Relaxed point defects in SbGa8As7 (Pmm2)

Each is one defect in a periodic cell, named by the atoms that it adds and removes. Nearby atoms may have rearranged, and its site needn't be the most stable one. Unless it was free, the lattice is the bulk crystal's, which may come from another functional.

One Ga vacancy (As28Ga31Sb4, charge -2, atomic moments summing to 0.5 μB), relaxed in r2SCAN:
63
Lattice="-8.0956 0 5.721 8.0956 0 5.721 0 16.2048 0" pbc="T T T"
Ga 2.024 4.027 1.5
Ga 2.024 12.182 1.5
Ga -1.856 0.002 1.551
As 2.027 1.938 2.735
As 2.028 14.27 2.736
As 2.026 6.104 2.848
As 2.026 10.104 2.848
As -1.996 2.092 2.889
As -2.018 6.096 2.857
As -2.018 10.112 2.857
As -1.996 14.117 2.889
Ga 0.101 2.18 4.212
Ga 3.948 2.184 4.213
Ga 0.101 14.029 4.213
Ga 3.949 14.023 4.214
Ga -4.057 2.1 4.274
Ga -4.04 6.091 4.289
Ga 0.009 6.104 4.28
Ga 4.041 6.104 4.281
Ga -4.04 10.116 4.289
Ga 0.009 10.103 4.28
Ga 4.042 10.103 4.281
Ga -4.058 14.108 4.274
Sb -0.075 0.002 5.708
Sb 4.124 0.002 5.704
As -8.073 4.104 5.727
As -4.069 4.107 5.73
As -0.005 4.126 5.726
As 4.055 4.127 5.729
As -4.045 8.104 5.713
As 0 8.104 5.717
As 4.051 8.104 5.718
As -8.072 12.103 5.727
As -4.069 12.1 5.729
As -0.005 12.082 5.726
As 4.056 12.08 5.729
Sb -7.698 0.001 5.836
Sb -4.435 0.002 5.825
Ga -2.034 4.069 7.134
Ga 2.025 4.095 7.122
Ga 6.085 4.07 7.134
Ga -6.07 8.105 7.143
Ga -2.023 8.104 7.143
Ga 2.026 8.104 7.146
Ga 6.075 8.104 7.142
Ga -2.033 12.139 7.134
Ga 2.025 12.112 7.122
Ga 6.086 12.138 7.134
Ga -2.198 0.002 7.275
Ga 2.025 0.002 7.272
As -2.05 2.094 8.61
As 2.022 2.118 8.568
As -2.026 6.096 8.578
As 2.025 6.096 8.585
As -2.026 10.113 8.578
As 2.025 10.113 8.585
As -2.049 14.114 8.61
As 2.022 14.09 8.567
Ga 0.004 2.089 9.998
Ga -0.005 6.09 10.01
Ga -0.005 10.117 10.01
Ga 0.005 14.118 9.998
As 0.001 8.104 11.434

One interstitial As atom (As29Ga32Sb4, charge +1), loosely relaxed in r2SCAN:
65
Lattice="-8.0956 0 5.721 8.0956 0 5.721 0 16.2048 0" pbc="T T T"
Ga 1.933 0 1.677
Ga -2.01 0.106 2.306
As 1.912 2.2 2.776
As -2.018 6.08 2.828
As -2.023 10.115 2.827
As 2.02 10.092 2.836
As 1.967 14.023 2.812
As 2.01 6.136 2.867
As -2.023 14.008 2.965
As -2.015 2.323 3.256
Ga 3.945 2.245 4.107
Ga 4.036 13.881 4.119
Ga 4.069 6.123 4.24
Ga 4.054 10.031 4.24
Ga -4.044 10.084 4.243
Ga 0 10.085 4.241
Ga -4.025 6.156 4.254
Ga -0.014 6.157 4.258
Ga -4.085 14.001 4.322
Ga 0.038 14.001 4.32
Ga -4.146 2.259 4.424
Ga 0.112 2.262 4.426
Sb 3.785 16.122 5.404
As 4.069 4.135 5.67
As -4.037 8.123 5.703
As -0.002 8.126 5.703
As 4.051 8.079 5.709
As -4.062 12.031 5.724
As 0.014 12.033 5.724
As 4.06 12.019 5.669
Sb -4.119 0.003 5.762
Sb 0.061 0.003 5.762
As -4.087 4.24 5.777
As 0.051 4.238 5.78
As 6.055 0.979 5.882
Ga 6.077 4.008 7.124
Ga -2.019 4.146 7.11
Ga -6.139 4.205 7.094
Ga 2.1 4.205 7.099
Ga -6.064 8.102 7.111
Ga -2.02 8.118 7.106
Ga 2.024 8.103 7.114
Ga 6.075 8.092 7.124
Ga -6.109 12.05 7.077
Ga -2.024 12.055 7.097
Ga 2.059 12.052 7.08
Ga 6.071 12.097 7.073
Ga -2.03 0.024 7.302
Ga 2.1 16.196 7.401
As -2.02 2.149 8.536
As 2.149 2.194 8.497
As -2.019 6.134 8.548
As 2.079 14.02 8.541
As -2.025 14.065 8.503
As 2.044 6.135 8.589
As -2.023 10.087 8.56
As 2.031 10.094 8.558
Ga 0.115 2.241 9.822
Ga 0.009 13.88 9.841
Ga -0.014 6.12 9.965
Ga -0.004 10.033 9.959
Sb 0.239 16.125 11.126
As -0.015 4.126 11.387
As 0.003 8.081 11.429
As -0.015 12.021 11.389

One interstitial As atom (As29Ga32Sb4, charge +3), loosely relaxed in r2SCAN:
65
Lattice="-8.0956 0 5.721 8.0956 0 5.721 0 16.2048 0" pbc="T T T"
As -0.009 4.198 0.028
As -0.006 8.119 0.042
As -0.006 12.054 0.049
Ga 2.021 4.31 1.489
Ga -2.022 8.132 1.457
Ga -2.027 12.081 1.455
Ga -2.059 0.001 1.722
Ga 2.03 15.939 1.875
As -1.967 2.167 2.832
As 2.023 2.11 2.919
As -2.021 6.128 2.897
As -2.02 10.11 2.905
As 2.02 10.081 2.917
As -2.026 14.076 2.923
As 2.022 6.203 2.96
As 2.022 13.872 3.034
Ga -3.933 2.264 4.211
Ga -0.051 2.181 4.327
Ga 4.102 2.183 4.325
Ga -4.059 6.182 4.276
Ga -0.021 6.161 4.333
Ga 4.064 6.16 4.335
Ga -4.047 10.082 4.292
Ga -0.014 10.079 4.31
Ga 4.054 10.08 4.308
Ga -4.094 13.942 4.255
Ga -0.053 13.985 4.369
Ga 4.092 13.988 4.373
As 4.024 4.149 5.747
As 0.024 4.15 5.745
Sb -3.982 16.167 5.733
Sb 8.025 16.153 5.738
Sb 4.057 0.001 5.763
As -4.043 4.191 5.751
As -4.046 8.119 5.762
As -0.016 8.122 5.774
As 4.06 8.123 5.772
As -0.018 12.032 5.786
As 4.056 12.031 5.786
As -4.049 12.051 5.769
Sb -0.014 16.203 5.762
As -6.086 1.75 5.971
Ga -2.007 4.174 7.136
Ga 6.055 4.179 7.134
Ga -6.073 8.136 7.146
Ga 2.022 8.133 7.149
Ga -6.074 12.006 7.136
Ga 2.019 12.056 7.148
Ga 2.022 4.16 7.181
Ga -2.031 8.132 7.177
Ga -2.031 12.08 7.176
Ga -1.996 0 7.446
Ga 2.02 16.201 7.372
As 2.025 2.118 8.629
As -2.078 2.163 8.556
As -2.03 6.126 8.616
As 2.024 6.144 8.601
As -2.033 10.109 8.626
As 2.021 10.1 8.624
As -2.028 14.075 8.646
As 2.027 14.067 8.57
Ga -0.112 2.262 9.938
Ga 0.008 6.187 9.992
Ga -0.007 10.084 10.016
Ga 0.046 13.936 9.964

One interstitial As atom (As29Ga32Sb4, charge -1), loosely relaxed in r2SCAN:
65
Lattice="-8.0956 0 5.721 8.0956 0 5.721 0 16.2048 0" pbc="T T T"
Ga 2.055 0.004 1.542
Ga -2.025 16.185 1.569
Ga -1.951 8.097 1.747
As 1.94 6.053 2.72
As 1.978 10.138 2.724
As -2.031 2.096 2.826
As 2.041 2.095 2.817
As -2.026 14.081 2.835
As 2.074 14.115 2.805
As -2 5.996 2.945
As -1.879 10.195 3.03
Ga 4.092 10.157 3.881
Ga 3.972 5.981 4.022
Ga 0.02 2.138 4.191
Ga -4.052 2.161 4.214
Ga 4.049 2.181 4.245
Ga -4.033 14.033 4.243
Ga 0.05 14.064 4.163
Ga -4.066 6.094 4.287
Ga 0.043 6.072 4.289
Ga -4.036 10.101 4.269
Ga 4.068 13.974 4.259
Ga 0.136 10.157 4.362
As 4.835 8.047 4.69
Sb -4.025 0.004 5.678
As -4.054 4.088 5.692
As 0.06 4.061 5.665
As 8.044 4.079 5.685
As 4.028 4.161 5.689
As -4.04 8.097 5.698
As 0.069 8.084 5.698
As 7.977 8.092 5.743
As 4.073 11.952 5.652
As -4.025 12.096 5.699
As 8.055 12.131 5.711
As 0.136 12.18 5.683
Sb 0.009 16.197 5.685
Sb 4.059 16.189 5.678
As 3.984 8.84 6.753
Ga -1.973 4.026 7.009
Ga -6.118 8.098 7.037
Ga -1.919 12.211 6.98
Ga -6.111 4.048 7.051
Ga 2.024 4.071 7.126
Ga 6.053 4.084 7.103
Ga -1.983 8.096 7.082
Ga -6.087 12.149 7.055
Ga 6.067 12.067 7.133
Ga 2.089 12.055 7.152
Ga -2.02 0 7.29
Ga 2.039 16.175 7.282
Ga 1.877 8.009 7.362
As -1.996 5.991 8.414
As -1.897 10.237 8.356
As -2.031 2.105 8.54
As -2.018 14.106 8.538
As 2.022 2.078 8.553
As 2.059 14.078 8.563
As 1.949 5.988 8.681
As 1.925 10.131 8.712
Ga -0.018 2.145 9.931
Ga 0.002 14.031 9.918
Ga -0.115 6.086 10.011
Ga -0.101 10.13 10.055
Sb 0.007 16.189 11.411

One interstitial As atom (As29Ga32Sb4, charge -3), relaxed in r2SCAN:
65
Lattice="-8.0956 0 5.721 8.0956 0 5.721 0 16.2048 0" pbc="T T T"
As 0.082 4.197 0.068
As 0.027 8.151 0.076
As -0.042 12.014 0.064
Sb 0.054 16.106 0.153
Ga -1.948 4.052 1.421
Ga -2.027 8.074 1.446
Ga 2.056 8.101 1.472
Ga -2.059 12.074 1.472
Ga 1.99 12.102 1.463
Ga 2.098 0.013 1.713
Ga -2.037 16.109 1.652
As -2.062 2.068 2.884
As -2.029 6.075 2.863
As 2.049 6.09 2.876
As -2.062 10.071 2.896
As 2.018 10.104 2.909
As 2 14.065 2.945
As 1.976 2.128 2.961
As -2.11 14.021 2.954
Ga 4.189 2.172 4.184
Ga -4.128 6.055 4.22
Ga -4.067 2.186 4.321
Ga -0.063 2.169 4.267
Ga 0.01 6.11 4.265
Ga 4.085 6.124 4.27
Ga -4.091 10.058 4.312
Ga -0.031 10.084 4.296
Ga 4.038 10.082 4.328
Ga -4.174 13.995 4.299
Ga 4.033 14.011 4.333
Ga -0.057 14.052 4.321
As 4.195 4.128 5.661
As -3.989 4.169 5.729
As 0.096 4.151 5.691
As -4.067 8.061 5.708
As -0.02 8.103 5.713
As 4.041 8.088 5.749
As -0.051 12.053 5.745
Sb -0.038 0.021 5.792
As -4.098 12.032 5.76
As 4.019 12.047 5.783
Sb -4.017 16.131 5.756
Sb 3.988 16.185 5.791
Ga 2.168 4.042 7.01
Ga -5.991 4.066 7.122
Ga -2.043 8.087 7.13
Ga 1.995 8.08 7.141
Ga -2.072 12.078 7.175
Ga 1.965 12.071 7.156
Ga 1.993 16.136 7.394
Ga -1.975 0.097 7.508
As -2.985 2.447 7.606
Ga -1.226 4.046 7.745
As 2.134 2.105 8.534
As 1.983 6.07 8.515
As -1.975 6.198 8.641
As -2.054 10.074 8.592
As 1.98 10.073 8.604
As -2.066 14.028 8.619
As 1.908 14.011 8.64
Ga 0.045 2.914 9.441
As -1.483 1.118 9.759
Ga -0.038 10.074 10.031
Ga 0.024 6.185 10.078
Ga -0.083 13.985 10.099

One interstitial As atom (As29Ga32Sb4, charge +2, atomic moments summing to 0.6 μB), loosely relaxed in r2SCAN:
65
Lattice="-8.0956 0 5.721 8.0956 0 5.721 0 16.2048 0" pbc="T T T"
Ga 2.018 16.202 1.716
Ga -2 16.157 2.084
As 1.922 2.192 2.783
As -2.022 6.105 2.843
As -2.023 10.086 2.844
As 2.02 10.093 2.846
As 2.001 14.033 2.85
As 2.015 6.13 2.855
As -2.022 13.941 2.946
As -2.018 2.215 3.084
Ga 3.931 2.265 4.121
Ga 4.064 6.146 4.23
Ga 4.047 10.044 4.244
Ga 0.003 10.075 4.25
Ga 4.069 13.899 4.173
Ga -4.038 6.155 4.255
Ga -0.007 6.154 4.256
Ga -4.05 10.074 4.25
Ga -4.086 13.987 4.314
Ga 0.04 13.987 4.315
Ga -4.105 2.217 4.375
Ga 0.069 2.223 4.376
Sb 3.842 16.132 5.543
As -4.058 4.203 5.738
As 0.018 4.203 5.743
As 4.06 4.16 5.674
As -4.048 8.116 5.707
As 0.002 8.116 5.707
As 4.047 8.09 5.71
As -4.052 12.028 5.728
As 0.005 12.029 5.728
As 4.048 12.02 5.696
Sb -4.093 16.193 5.738
Sb 0.046 16.196 5.74
As 6.061 1.272 5.777
Ga 6.073 4.103 7.124
Ga -6.105 4.199 7.079
Ga -2.022 4.163 7.11
Ga 2.064 4.199 7.083
Ga -6.07 8.11 7.114
Ga -2.023 8.126 7.101
Ga 2.024 8.109 7.114
Ga 6.073 8.095 7.11
Ga 6.072 12.03 7.07
Ga -6.083 12.054 7.1
Ga -2.024 12.057 7.111
Ga 2.035 12.055 7.102
Ga -2.025 0.007 7.306
Ga 2.029 16.2 7.438
As -2.021 2.138 8.532
As 2.134 2.19 8.507
As -2.021 6.142 8.545
As -2.02 14.071 8.526
As 2.035 6.13 8.578
As -2.024 10.091 8.57
As 2.03 10.091 8.566
As 2.048 14.035 8.574
Ga 0.122 2.263 9.842
Ga -0.018 13.9 9.903
Ga -0.013 6.142 9.955
Ga 0.001 10.041 9.961
Sb 0.198 16.136 11.271
As -0.01 4.154 11.396
As 0.003 8.09 11.431
As -0.001 12.017 11.417

One interstitial As atom (As29Ga32Sb4, charge -2, atomic moments summing to 0.5 μB), loosely relaxed in r2SCAN:
65
Lattice="-8.0956 0 5.721 8.0956 0 5.721 0 16.2048 0" pbc="T T T"
As -0.007 4.177 0.04
Sb -0.038 16.143 0.029
As 0.051 8.155 0.111
As -0.013 12.013 0.095
Ga -1.997 4.033 1.43
Ga 1.944 4.05 1.427
Ga -2.012 8.074 1.474
Ga 2.083 8.112 1.487
Ga -2.046 12.07 1.482
Ga 2.02 12.096 1.482
Ga -2.085 16.136 1.615
Ga 1.997 16.196 1.666
As -2.076 2.064 2.912
As 1.914 2.099 2.934
As -2.002 6.053 2.88
As 2.079 6.088 2.86
As -2.033 10.073 2.92
As 2.05 10.102 2.928
As -2.09 14.044 2.932
As 1.991 14.071 2.939
Ga 4.136 2.251 4.042
Ga 0.058 6.136 4.249
Ga -4.124 2.105 4.278
Ga -0.084 2.171 4.33
Ga -4.025 6.072 4.307
Ga 4.105 6.128 4.282
Ga -4.065 10.055 4.324
Ga 0.008 10.083 4.318
Ga -4.117 13.993 4.322
Ga -0.056 14.04 4.315
Ga 4.031 14.027 4.342
Ga 4.061 10.079 4.35
As 4.177 4.116 5.644
Sb 3.94 0.031 5.748
As -4.193 4.056 5.719
As 0.142 4.195 5.676
As 0.029 8.095 5.738
As -4.026 8.074 5.751
As 4.062 8.082 5.772
As -4.068 12.025 5.774
As -0.03 12.056 5.76
As 4.032 12.053 5.791
Sb -4.043 16.134 5.811
Sb -0.052 16.2 5.8
Ga 2.18 4.034 7.026
Ga -1.994 8.129 7.148
Ga 2.036 8.046 7.196
Ga -2.046 12.045 7.182
Ga 1.991 12.058 7.174
As -2.94 2.654 7.391
Ga 1.986 16.078 7.385
Ga -2 16.168 7.497
Ga -1.169 4.179 7.718
As 2.078 2.057 8.505
As 2.052 6.028 8.597
As -2.021 10.08 8.628
As 2.008 10.06 8.625
As -2.058 13.961 8.643
As -1.943 6.264 8.668
As 1.944 13.99 8.672
Ga 0.002 2.924 9.385
As -1.637 1.188 9.625
Ga 0.047 6.204 10.109
Ga -0.003 10.078 10.059
Ga -0.07 13.944 10.088

One interstitial Sb atom (As28Ga32Sb5, charge +1), loosely relaxed in r2SCAN:
65
Lattice="-8.0956 0 5.721 8.0956 0 5.721 0 16.2048 0" pbc="T T T"
Ga 1.942 16.192 1.672
Ga -2.021 0.06 2.49
As 1.884 2.205 2.745
As -2.021 6.068 2.82
As -2.023 10.111 2.827
As 2.015 10.09 2.841
As 1.955 14.008 2.805
As 2.002 6.146 2.861
As -2.022 13.948 3.038
As -2.021 2.346 3.325
Ga 3.916 2.272 4.066
Ga 4.029 13.868 4.109
Ga 4.067 6.141 4.226
Ga -4.024 6.164 4.249
Ga 4.056 10.037 4.235
Ga -4.042 10.082 4.245
Ga -0.003 10.081 4.243
Ga -0.02 6.164 4.251
Ga -4.17 2.262 4.448
Ga 0.131 2.263 4.446
Ga -4.103 13.979 4.354
Ga 0.06 13.979 4.355
Sb 3.671 16.119 5.332
As 4.069 4.153 5.647
As -4.04 8.125 5.704
As -0.004 8.125 5.704
As 4.055 8.087 5.705
As -4.071 12.013 5.746
As 0.024 12.013 5.745
As 4.067 12.02 5.668
Sb 0.062 -0.001 5.776
As -4.101 4.254 5.777
As 0.058 4.252 5.778
Sb -4.104 16.203 5.774
Sb 6.071 0.998 5.928
Ga 6.075 3.977 7.116
Ga -6.156 4.225 7.082
Ga -2.022 4.16 7.09
Ga 2.112 4.223 7.083
Ga -6.071 8.109 7.105
Ga -2.022 8.126 7.1
Ga 2.027 8.109 7.106
Ga 6.074 8.087 7.126
Ga -6.122 12.039 7.081
Ga 2.075 12.036 7.081
Ga -2.023 12.059 7.102
Ga 6.072 12.1 7.078
Ga -2.023 0.023 7.302
Ga 2.103 16.189 7.404
As -2.023 2.164 8.515
As 2.172 2.205 8.468
As -2.022 6.145 8.536
As 2.096 14.003 8.528
As -2.024 14.066 8.508
As 2.049 6.144 8.581
As -2.024 10.088 8.558
As 2.036 10.089 8.563
Ga 0.137 2.269 9.784
Ga 0.022 13.862 9.825
Ga -0.015 6.137 9.948
Ga -0.007 10.037 9.954
Sb 0.371 16.116 11.042
As -0.018 4.147 11.366
As -0.004 8.087 11.424
As -0.019 12.02 11.389

One interstitial Sb atom (As28Ga32Sb5, charge +3), loosely relaxed in r2SCAN:
65
Lattice="-8.0956 0 5.721 8.0956 0 5.721 0 16.2048 0" pbc="T T T"
As -0.007 4.201 0.006
As -0.004 8.121 0.037
As -0.002 12.055 0.041
Ga -2.016 4.206 1.424
Ga 2.023 4.366 1.447
Ga -2.021 12.075 1.445
Ga -2.018 8.134 1.452
Ga -2.037 16.182 1.742
Ga 2.026 15.847 1.778
As -1.992 2.169 2.821
As -2.012 6.144 2.905
As -2.018 10.109 2.901
As 2.02 10.078 2.916
As -2.013 14.055 2.926
Sb 2.019 2.098 3.004
As 2.024 6.223 2.96
As 2.023 13.845 3.031
Ga -3.957 2.264 4.186
Ga -4.089 13.937 4.241
Ga -4.057 6.191 4.269
Ga -0.018 6.175 4.334
Ga 4.062 6.174 4.338
Ga -4.045 10.085 4.288
Ga -0.013 10.08 4.308
Ga 4.053 10.081 4.306
Ga -0.199 2.183 4.433
Ga 4.248 2.184 4.428
Ga -0.046 13.969 4.366
Ga 4.088 13.974 4.373
As -4.044 4.197 5.728
Sb -3.964 16.16 5.709
Sb 8.008 16.15 5.713
As -0.002 4.183 5.771
As 4.051 4.18 5.772
As -4.048 8.124 5.759
As -0.014 8.131 5.778
As 4.057 8.133 5.779
As -0.013 12.026 5.793
As 4.052 12.026 5.792
As -4.053 12.051 5.763
Sb -0.04 16.173 5.786
Sb 4.081 16.179 5.792
As -6.084 1.743 5.966
Ga -2.031 4.202 7.145
Ga -6.074 8.144 7.144
Ga -6.075 11.992 7.134
Ga 2.023 4.163 7.17
Ga -2.035 8.134 7.173
Ga 2.021 8.137 7.152
Ga -2.037 12.074 7.166
Ga 2.02 12.053 7.158
Ga 2.017 16.203 7.363
Ga -2.014 16.182 7.464
As -2.05 2.167 8.545
As 2.026 2.126 8.602
As -2.039 6.141 8.625
As 2.024 6.145 8.595
As -2.035 10.109 8.623
As 2.02 10.1 8.628
As -2.04 14.054 8.648
As 2.026 14.071 8.567
Ga -0.086 2.262 9.912
Ga 0.008 6.191 9.984
Ga -0.01 10.086 10.013
Ga 0.04 13.934 9.952

One interstitial Sb atom (As28Ga32Sb5, charge -1), loosely relaxed in r2SCAN:
65
Lattice="-8.0956 0 5.721 8.0956 0 5.721 0 16.2048 0" pbc="T T T"
As 0.049 4.301 0.108
As 0.024 11.984 0.074
Ga -2.085 0.037 1.482
Ga 2.035 0.006 1.696
As -2.041 2.169 2.764
As 2.173 2.236 2.76
As -2.027 6.155 2.827
As -2.023 10.103 2.849
As 2.12 13.998 2.792
As -2.022 14.103 2.782
As 2.049 6.159 2.874
As 2.042 10.108 2.858
Ga 0.085 2.328 4.022
Ga -4.152 2.231 4.096
Ga -4.073 13.924 4.113
Ga 0.038 13.887 4.079
Ga -4.03 6.148 4.245
Ga -0.016 6.148 4.25
Ga 4.084 6.168 4.251
Ga -4.033 10.057 4.255
Ga -0.004 10.089 4.259
Ga 4.062 10.099 4.267
Ga 4.03 14.083 4.358
Ga 3.966 2.175 4.455
Sb 0.536 16.173 5.17
Sb -4.376 16.144 5.413
As -4.016 4.149 5.642
Sb -8.059 0.011 5.724
As -0.023 4.158 5.663
As 3.982 4.242 5.74
As -4.046 8.101 5.722
As 0.002 8.117 5.709
As 4.061 8.13 5.718
As -3.998 12.045 5.664
As -0.019 12.066 5.692
As 4.028 12.054 5.726
Sb 3.762 16.202 5.893
Sb -1.93 0.908 5.992
Ga -2.031 3.912 7.12
Ga -5.962 4.233 7.091
Ga 1.957 4.235 7.092
Ga 6.031 4.169 7.088
Ga -6.074 8.123 7.131
Ga -2.016 8.092 7.141
Ga 2.028 8.129 7.126
Ga 6.079 8.136 7.12
Ga -5.987 12.047 7.076
Ga -2.022 12.137 7.132
Ga 1.996 12.062 7.091
Ga 6.051 12.085 7.121
Ga 1.182 0.008 7.722
Ga -1.238 0.059 8.266
As 1.911 2.262 8.502
As -2.018 6.062 8.525
As 2.007 6.165 8.587
As -2.017 10.112 8.557
As 2.021 10.107 8.574
As 1.946 13.99 8.559
As -2.046 14.003 8.735
As -2.028 2.309 9.018
Ga -0.026 6.165 9.974
Ga -0.001 10.087 9.983
Ga 0.012 13.906 10.076
Ga 0.113 2.356 10.165
As -0.002 8.126 11.433

One interstitial Sb atom (As28Ga32Sb5, charge -3), relaxed in r2SCAN:
65
Lattice="-8.0956 0 5.721 8.0956 0 5.721 0 16.2048 0" pbc="T T T"
As -0.005 12.085 0.035
As 0.018 4.149 0.053
As -0.01 8.148 0.062
Ga 2.025 12.122 1.43
Ga 2.001 8.142 1.482
Ga -2.02 0.021 1.569
Ga 2.081 16.175 1.584
As 2.237 2.109 2.747
As -1.857 2.127 2.785
As -2.033 14.1 2.825
As -2.052 6.116 2.865
As 1.94 6.149 2.923
As -2.088 10.148 2.862
As 1.99 10.152 2.899
As 2.039 14.096 2.886
Ga 0.233 2.222 4.072
Ga 4.17 2.234 4.229
Ga -4.056 14.064 4.213
Ga -0.024 14.07 4.237
Ga -4.044 6.05 4.311
Ga -0.061 6.181 4.319
Ga -4.132 10.128 4.288
Ga -0.072 10.128 4.276
Ga 4.002 10.146 4.315
Ga 4.059 14.075 4.287
Ga 3.977 6.254 4.359
As -4.965 3.797 4.7
Ga -3.144 2.268 4.839
Sb -0.067 0.047 5.618
As 0.188 4.107 5.613
Sb -8.054 0.006 5.741
Sb 4.026 0.05 5.719
As 4.063 4.191 5.704
As -4.116 8.161 5.706
As -0.133 8.181 5.746
As -4.069 12.124 5.706
As -0.043 12.118 5.711
As 4.009 12.121 5.743
Sb -4.005 16.162 5.718
As 3.947 8.215 5.809
Ga -1.798 3.155 6.603
Sb -3.325 5.132 6.934
Ga -5.863 4.132 7.049
Ga 6.072 4.142 7.089
Ga 1.88 8.188 7.141
Ga -2.052 12.139 7.132
Ga 1.973 12.144 7.133
Ga 6.042 12.122 7.124
Ga 1.911 0.042 7.234
Ga 2.057 4.077 7.153
Ga 6.027 8.121 7.164
Ga -2.12 8.214 7.215
Ga -2.014 16.085 7.377
As 1.998 6.199 8.507
As 2.004 14.128 8.546
As 2.127 2.066 8.56
As -2.078 10.208 8.619
As 1.944 10.176 8.589
As -1.863 1.942 8.679
As -1.992 14.029 8.651
As -2.009 6.423 8.861
Ga 0.163 2.196 9.981
Ga -0.046 10.109 10.035
Ga 0.045 14.037 10.019
Ga 0.084 6.137 10.065

One interstitial Sb atom (As28Ga32Sb5, charge +2, atomic moments summing to 0.6 μB), loosely relaxed in r2SCAN:
65
Lattice="-8.0956 0 5.721 8.0956 0 5.721 0 16.2048 0" pbc="T T T"
As -0.002 8.12 0.032
As 0.004 12.033 0.033
Ga -1.975 4.23 1.431
Ga -2.021 8.131 1.435
Ga 2.021 8.127 1.434
Ga -2.013 12.066 1.428
Ga -2.014 16.188 1.805
Ga 2.04 16.029 2
As -1.948 2.2 2.835
As -2.004 6.164 2.908
As 2.023 6.158 2.897
As -2.02 10.107 2.894
As 2.02 10.081 2.909
As -2.001 14.024 2.925
As 2.022 13.888 3.005
Sb 2.028 2.204 3.125
Ga -3.938 2.284 4.171
Ga -4.072 13.916 4.242
Ga -4.052 6.178 4.273
Ga 0.009 6.178 4.309
Ga 4.037 6.178 4.31
Ga -4.049 10.069 4.287
Ga -0.009 10.087 4.304
Ga 4.049 10.087 4.304
Ga -0.037 13.989 4.374
Ga 4.08 13.989 4.376
Ga -0.179 2.225 4.495
Ga 4.234 2.228 4.497
Sb -3.842 16.141 5.62
Sb 7.877 16.135 5.618
As -4.049 4.193 5.707
As -6.085 1.289 5.761
As -0.033 4.234 5.808
As 4.082 4.235 5.81
As -4.051 8.119 5.755
As -0.001 8.133 5.765
As 4.044 8.134 5.766
As -4.059 12.03 5.755
As -0.005 12.035 5.79
As 4.044 12.035 5.791
Sb -0.07 16.188 5.815
Sb 4.114 16.189 5.818
Ga -6.072 4.219 7.116
Ga -2.073 4.227 7.15
Ga -6.075 12.002 7.135
Ga -2.043 12.066 7.149
Ga 2.023 4.178 7.156
Ga -2.032 8.131 7.157
Ga 2.021 8.138 7.157
Ga 2.019 12.07 7.175
Ga 2.02 0.021 7.361
Ga -2.038 16.189 7.523
As -2.097 2.199 8.555
As 2.023 2.155 8.583
As -2.047 6.162 8.627
As 2.023 6.155 8.6
As -2.036 10.107 8.616
As 2.02 10.103 8.624
As -2.053 14.025 8.644
As 2.024 14.087 8.585
Ga -0.11 2.285 9.897
Ga 0.001 6.179 9.993
Ga -0.007 10.072 10.008
Ga 0.021 13.914 9.956
As -0.002 4.197 11.43

One interstitial Sb atom (As28Ga32Sb5, charge -2, atomic moments summing to 0.5 μB), loosely relaxed in r2SCAN:
65
Lattice="-8.0956 0 5.721 8.0956 0 5.721 0 16.2048 0" pbc="T T T"
As -0.025 4.138 0.033
As 0.005 12.088 0.033
As 0.009 8.152 0.055
Ga 2.013 8.141 1.478
Ga -2.021 0.012 1.572
Ga 2.083 16.18 1.577
As -1.88 2.119 2.794
As 2.234 2.115 2.756
As -2.02 14.098 2.834
As -2.053 6.119 2.853
As 1.957 6.16 2.939
As -2.066 10.144 2.857
As 2.007 10.149 2.896
As 2.041 14.101 2.884
Ga 0.216 2.196 4.068
Ga -4.126 6.125 4.184
Ga -4.047 14.041 4.213
Ga -0.011 14.069 4.248
Ga 4.159 2.23 4.255
Ga -0.067 6.169 4.322
Ga -4.096 10.106 4.286
Ga -0.054 10.132 4.271
Ga 4.014 10.152 4.317
Ga 4.064 14.072 4.276
Ga 3.987 6.253 4.39
Ga -3.205 2.27 4.828
As -4.99 3.871 4.779
Sb -0.053 0.048 5.637
As 0.179 4.092 5.594
Sb -8.058 0.009 5.742
Sb 4.034 0.04 5.716
As 4.046 4.188 5.721
As -4.082 8.128 5.727
As -0.111 8.176 5.738
As -4.06 12.104 5.714
As -0.023 12.112 5.715
As 4.024 12.125 5.745
Sb -4.002 16.15 5.72
As 3.97 8.219 5.809
Ga -1.814 3.165 6.575
Sb -3.365 5.161 6.89
Ga 2.036 4.047 7.146
Ga 6.05 4.124 7.103
Ga -6.006 4.163 7.097
Ga 1.903 8.201 7.127
Ga -2.037 12.138 7.13
Ga 1.992 12.141 7.139
Ga 6.056 12.126 7.124
Ga 1.935 0.044 7.244
Ga 6.05 8.128 7.156
Ga -2.076 8.203 7.242
Ga -6.066 12.125 7.151
Ga -2.012 16.107 7.379
As 1.943 6.186 8.463
As 2.154 2.069 8.579
As -2.063 10.206 8.627
As 1.966 10.163 8.598
As -1.982 14.038 8.645
As 2.014 14.129 8.55
As -1.881 1.983 8.673
As -2.015 6.361 8.862
Ga 0.159 2.182 9.966
Ga -0.03 10.117 10.033
Ga 0.05 14.04 10.017
Ga 0.075 6.144 10.079
